Relaxed crystal structures

Mn3BiSb2 (Cmcm), relaxed in r2SCAN:
{"group": "Cmcm", "cell": {"a": 12.612, "b": 7.277, "c": 5.902}, "sites": [["Mn", "4a", 0, 0, 0], ["Mn", "8e", 0.3246, 0, 0], ["Bi", "4c", 0, 0.3392, 0.25], ["Sb", "8g", 0.1635, 0.83, 0.25]]}

LiMnZnSb2 (I212121), relaxed in r2SCAN:
{"group": "I2_12_12_1", "cell": {"a": 6.247, "b": 6.276, "c": 12.283}, "sites": [["Mn", "4c", 0, 0.25, 0.3846], ["Zn", "4c", 0, 0.25, 0.8843], ["Sb", "4a", 0.2449, 0, 0.25], ["Sb", "4b", 0.25, 0.4946, 0], ["Li", "4a", 0.7306, 0, 0.25]]}

ScMnNiSb2 (I212121), relaxed in r2SCAN:
{"group": "I2_12_12_1", "cell": {"a": 5.906, "b": 5.906, "c": 11.987}, "sites": [["Mn", "4c", 0, 0.25, 0.3825], ["Sc", "4c", 0, 0.25, 0.887], ["Sb", "4c", 0, 0.25, 0.1301], ["Sb", "4c", 0, 0.25, 0.6246], ["Ni", "4a", 0.2511, 0, 0.25]]}

ScMnNi2Sb2 (I-42d), relaxed in r2SCAN:
{"group": "I-42d", "cell": {"a": 6.004, "c": 12.035}, "sites": [["Mn", "4a", 0, 0, 0], ["Sc", "4b", 0, 0, 0.5], ["Ni", "8d", 0.247, 0.25, 0.125], ["Sb", "8c", 0, 0, 0.2481]]}

MnSbTe (P213), relaxed in r2SCAN:
{"group": "P2_13", "cell": {"a": 6.815}, "sites": [["Mn", "4a", 0.0017, 0.0017, 0.0017], ["Sb", "4a", 0.622, 0.622, 0.622], ["Te", "4a", 0.3821, 0.3821, 0.3821]]}

Mn2SnSb (P-6m2), relaxed in r2SCAN:
{"group": "P-6m2", "cell": {"a": 4.15, "c": 5.655}, "sites": [["Mn", "2g", 0, 0, 0.2453], ["Sb", "1c", "1/3", "2/3", 0], ["Sn", "1f", "2/3", "1/3", 0.5]]}

Mn2SnSb (Pmmn), relaxed in r2SCAN:
{"group": "Pmmn", "origin": 2, "cell": {"a": 4.1, "b": 5.807, "c": 7.094}, "sites": [["Mn", "4e", 0.25, -0.0029, 0.2466], ["Sb", "2b", 0.25, 0.75, 0.9118], ["Sn", "2a", 0.25, 0.25, 0.5788]]}

Mn3FeSnSb3 (C2/c), relaxed in r2SCAN:
{"group": "C2/c", "cell": {"a": 8.277, "b": 14.369, "c": 5.587, "beta": 90.18}, "sites": [["Mn", "4a", 0, 0, 0], ["Mn", "4b", 0, 0.5, 0], ["Fe", "4c", 0.25, 0.25, 0], ["Mn", "4d", 0.25, 0.25, 0.5], ["Sn", "4e", 0, 0.6693, 0.25], ["Sb", "4e", 0, 0.1706, 0.25], ["Sb", "8f", 0.248, 0.4143, 0.2452]]}

Mn3RuSnSb3 (C2/c), relaxed in r2SCAN:
{"group": "C2/c", "cell": {"a": 8.241, "b": 14.156, "c": 5.606, "beta": 89.74}, "sites": [["Mn", "4a", 0, 0, 0], ["Mn", "4b", 0, 0.5, 0], ["Ru", "4c", 0.25, 0.25, 0], ["Mn", "4d", 0.25, 0.25, 0.5], ["Sn", "4e", 0, 0.6703, 0.25], ["Sb", "4e", 0, 0.1712, 0.25], ["Sb", "8f", 0.2481, 0.4142, 0.2474]]}

Mn3BiSb2 (P63/mmc), relaxed in r2SCAN:
{"group": "P6_3/mmc", "cell": {"a": 4.193, "c": 17.75}, "sites": [["Mn", "2a", 0, 0, 0], ["Mn", "4e", 0, 0, 0.1629], ["Bi", "2c", "1/3", "2/3", 0.25], ["Sb", "4f", "1/3", "2/3", 0.5823]]}

Mn3BiSb2 (Cmcm), relaxed in r2SCAN:
{"group": "Cmcm", "cell": {"a": 4.195, "b": 21.82, "c": 5.895}, "sites": [["Mn", "4a", 0, 0, 0], ["Mn", "8f", 0, 0.3388, -0.0012], ["Bi", "4c", 0, 0.777, 0.25], ["Sb", "4c", 0, 0.1096, 0.25], ["Sb", "4c", 0, 0.4468, 0.25]]}

Mn3BiSb2 (R-3m), relaxed in r2SCAN:
{"group": "R-3m", "cell": {"a": 4.131, "c": 27.853}, "sites": [["Mn", "3a", 0, 0, 0], ["Mn", "6c", 0, 0, 0.1071], ["Bi", "3b", 0, 0, 0.5], ["Sb", "6c", 0, 0, 0.2801]]}
